Relaxed surfaces of CoSi2P3 (Imm2)

Miller indices refer to the conventional cell with roughly a = 3.5 Å, b = 11.0 Å, c = 5.3 Å. A slab's termination, or an adsorbate's site, needn't be the most stable one. Unless it was free, the lattice is the bulk crystal's, which may come from another functional.

A (010) slab (3 Co, 9 P and 6 Si atoms), relaxed in PBEsol:
18
Lattice="3.5182 0 0 0 5.0965 0 0 0 28.9272" pbc="T T F"
P 1.759 3.685 6.621
Si 0 4.433 7.802
Co 1.759 2.81 8.663
P 0 1.451 8.817
P 1.759 3.836 10.606
Si 0 0.193 10.708
Si 1.759 2.725 12.601
P 0 1.295 12.698
Co 0 0.102 14.464
P 1.759 4.039 14.464
P 0 1.295 16.229
Si 1.759 2.725 16.326
Si 0 0.193 18.219
P 1.759 3.836 18.321
P 0 1.451 20.111
Co 1.759 2.81 20.265
Si 0 4.433 21.125
P 1.759 3.685 22.306

A (011) slab (6 Co, 18 P and 12 Si atoms), relaxed in PBEsol with the first 14 atoms held:
36
Lattice="3.5182 0 0 0 12.3286 0 0 0 27.9418" pbc="T T F"
P 1.759 1.632 11.651
P 0 7.796 11.651
Co 0 2.118 12.722
Co 1.759 8.282 12.722
P 0 4.234 13.045
P 1.759 10.398 13.045
Si 1.759 4.867 14.324
Si 0 11.031 14.324
P 0 0.969 14.527
P 1.759 7.133 14.527
Si 1.759 1.515 15.845
Si 0 7.679 15.845
P 1.759 3.738 16.291
P 0 9.903 16.291
P 0 4.756 7.669
P 0 2.489 8.051
Co 1.759 5.867 8.088
P 1.759 8.052 8.356
Si 1.759 2.703 9.517
Si 0 8.797 9.529
P 0 11.19 9.809
P 1.759 4.947 9.967
Co 0 1.384 10.223
Si 1.759 11.68 11.137
Si 0 5.583 11.238
Co 1.759 10.356 17.514
P 1.759 0.169 17.616
Co 0 4.183 17.598
P 0 6.374 17.718
Si 0 0.703 18.926
Si 1.759 7.128 19.002
Si 0 10.6 19.005
Si 1.759 4.241 19.198
P 0 2.877 19.54
P 1.759 9.311 19.602
P 1.759 5.818 20.785

A (031) slab (5 Co, 15 P and 10 Si atoms), relaxed in PBEsol with the first 6 atoms held:
30
Lattice="3.5182 0 0 1.7591 9.484 0 0 0 27.0161" pbc="T T F"
P 1.759 5.279 13.042
P 3.518 2.025 13.168
P 3.518 8.557 13.225
Co 3.518 0.022 13.922
Si 3.518 6.4 13.925
Si 1.759 3.203 13.974
P 3.519 6.43 6.997
P 1.759 3.204 7.158
P 3.519 0.137 7.547
Co 1.76 1.176 7.903
Si 3.519 4.348 7.905
Si 1.76 7.416 7.98
P 1.76 1.184 10.02
P 3.518 4.454 10.195
P 1.759 7.375 10.247
Si 3.518 2.327 10.907
Co 1.759 5.362 10.922
Si 3.518 8.589 10.97
P 1.759 9.378 16.015
P 1.758 3.186 16.232
P 3.518 6.174 16.294
Si 1.759 1.007 16.871
Co 3.517 4.134 17.109
Si 1.759 7.431 17.204
Si 1.759 4.665 18.734
Co 3.518 7.68 18.81
P 1.76 0.362 19.051
P 3.517 3.325 19.188
P 1.759 6.769 19.615
Si 3.518 1.265 20.25

A (051) slab (6 Co, 18 P and 12 Si atoms), relaxed in PBEsol with the first 14 atoms held:
36
Lattice="3.5182 0 0 1.7591 13.9227 0 0 0 26.1387" pbc="T T F"
Si 1.759 1.657 10.91
P 3.518 11.145 11.119
Si 1.759 12.469 11.65
P 1.759 8.276 11.815
P 3.518 5.036 12.346
Co 3.518 9.353 12.289
Si 1.759 6.321 12.965
P 1.759 1.886 13.174
Si 3.518 3.21 13.705
P 1.759 12.94 13.869
Co 1.759 0.094 14.344
P 3.518 9.699 14.401
Si 1.759 10.985 15.019
P 1.759 6.55 15.229
P 3.518 1.906 6.548
Si 1.759 2.118 7.906
P 3.518 13.035 7.983
Co 3.518 0.298 8.141
P 1.759 9.697 8.169
Si 3.518 10.925 8.869
P 3.518 6.521 9.159
Si 1.759 7.855 9.547
P 1.759 3.531 9.714
Co 3.518 4.669 10.19
P 3.518 0.371 10.293
Si 3.518 1.189 15.862
P 3.518 3.534 15.908
Si 3.518 7.948 15.889
Co 1.759 4.695 16.515
P 1.759 0.06 16.647
P 1.759 10.994 17.273
Co 1.759 8.789 17.395
Si 3.518 5.653 17.917
Si 3.518 12.198 18.144
P 3.518 7.917 18.259
P 1.759 4.507 18.733

A (011) slab (12 Co, 36 P and 24 Si atoms), relaxed in PBEsol with the first 28 atoms held:
72
Lattice="7.0363 0 0 3.5182 12.3286 0 0 0 27.9418" pbc="T T F"
P 3.518 4.533 11.651
P 7.036 4.533 11.651
P 5.277 10.697 11.651
P 8.795 10.697 11.651
Co 1.759 4.046 12.722
Co 5.277 4.046 12.722
Co 3.518 10.21 12.722
Co 7.036 10.21 12.722
P 1.759 1.93 13.045
P 5.277 1.93 13.045
P 3.518 8.095 13.045
P 7.036 8.095 13.045
Si 3.518 1.298 14.324
Si 7.036 1.298 14.324
Si 5.277 7.462 14.324
Si 8.795 7.462 14.324
P 1.759 5.196 14.527
P 5.277 5.196 14.527
P 3.518 11.36 14.527
P 7.036 11.36 14.527
Si 3.518 4.65 15.845
Si 7.036 4.65 15.845
Si 5.277 10.814 15.845
Si 8.795 10.814 15.845
P 3.518 2.426 16.291
P 7.036 2.426 16.291
P 5.277 8.59 16.291
P 8.795 8.59 16.291
P 3.518 7.57 7.673
P 7.036 7.588 7.669
P 3.518 9.842 8.049
Co 5.284 6.468 8.088
Co 8.789 6.468 8.088
P 7.037 9.853 8.053
P 1.759 4.286 8.355
P 5.277 4.286 8.355
Si 3.518 3.543 9.531
Si 7.036 3.539 9.527
Si 5.275 9.634 9.516
Si 8.798 9.634 9.516
P 3.517 1.15 9.806
P 7.035 1.147 9.809
P 5.277 7.389 9.967
P 8.796 7.389 9.967
Co 3.519 10.957 10.228
Co 7.037 10.951 10.228
Si 1.76 0.652 11.133
Si 5.275 0.652 11.133
Si 3.518 6.746 11.238
Si 7.036 6.745 11.236
Co 1.748 1.961 17.522
Co 5.289 1.961 17.522
Co 7.036 8.17 17.541
P 7.036 5.994 17.616
P 5.248 12.147 17.627
P 8.824 12.147 17.627
Co 3.518 8.093 17.686
P 3.518 5.916 17.836
Si 7.036 11.692 18.914
Si 7.036 1.667 19.004
Si 3.518 1.783 18.967
Si 1.643 5.153 18.962
Si 5.393 5.153 18.962
Si 3.518 11.551 18.97
Si 5.344 8.11 19.142
Si 8.728 8.111 19.142
P 7.036 9.524 19.459
P 1.728 3.001 19.625
P 5.308 3.001 19.625
P 3.518 9.37 19.671
P 5.894 6.523 20.721
P 8.179 6.523 20.721
